Relaxed point defects in Ca2Pt2Si (C2/c)

Each is one defect in a periodic cell, named by the atoms that it adds and removes. Nearby atoms may have rearranged, and its site needn't be the most stable one. Unless it was free, the lattice is the bulk crystal's, which may come from another functional.

One Pt vacancy (Ca24Pt23Si12), relaxed in r2SCAN:
59
Lattice="-9.5574 0 0.1552 14.3361 -8.5301 -0.2328 16.3843 -17.0602 14.9339" pbc="T T T"
Pt 1.265 -4.89 0.01
Pt -3.571 -2.057 0.092
Ca 10.812 -7.809 0.974
Ca 6.045 -5.031 1.057
Ca 1.213 -2.146 1.155
Si 4.351 -7.929 1.851
Si -0.331 -5.116 1.893
Si -5.123 -2.273 1.967
Ca 12.373 -10.646 2.428
Ca 7.61 -7.786 2.458
Ca 2.86 -4.992 2.589
Pt 7.68 -10.578 3.621
Pt 10.043 -12.111 3.652
Pt 5.27 -9.245 3.711
Pt 2.852 -7.785 3.772
Pt 0.484 -6.429 3.824
Pt -1.879 -4.91 3.785
Ca 14.903 -12.062 4.704
Ca 10.1 -9.23 4.805
Ca 5.347 -6.393 4.851
Si 13.297 -14.742 5.477
Si 8.512 -11.901 5.544
Si 3.763 -9.07 5.64
Ca 16.486 -14.912 6.192
Ca 11.704 -12.075 6.236
Ca 6.921 -9.231 6.316
Pt 18.93 -16.302 7.327
Pt 11.786 -14.976 7.372
Pt 14.151 -13.453 7.398
Pt 7.001 -12.122 7.454
Pt 9.367 -10.618 7.474
Pt 2.236 -9.291 7.547
Ca 14.232 -16.363 8.545
Ca 9.456 -13.507 8.601
Ca 4.677 -10.669 8.71
Si 17.43 -16.526 9.239
Si 12.637 -13.683 9.295
Si 7.848 -10.839 9.38
Ca 15.809 -19.21 9.979
Ca 11.029 -16.357 10.06
Ca 6.277 -13.521 10.148
Pt 23.038 -20.689 11.052
Pt 20.676 -19.157 11.059
Pt 15.893 -16.316 11.125
Pt 18.262 -17.806 11.192
Pt 13.487 -14.986 11.207
Pt 11.108 -13.482 11.185
Ca 18.34 -20.617 12.274
Ca 13.52 -17.778 12.347
Ca 8.804 -14.948 12.455
Si 26.328 -23.282 12.874
Si 16.61 -17.79 12.949
Si 21.54 -20.474 12.967
Ca 19.925 -23.515 13.741
Ca 15.134 -20.621 13.8
Ca 10.323 -17.758 13.91
Pt 24.835 -23.482 14.753
Pt 20.026 -20.66 14.849
Pt 15.287 -17.774 14.914
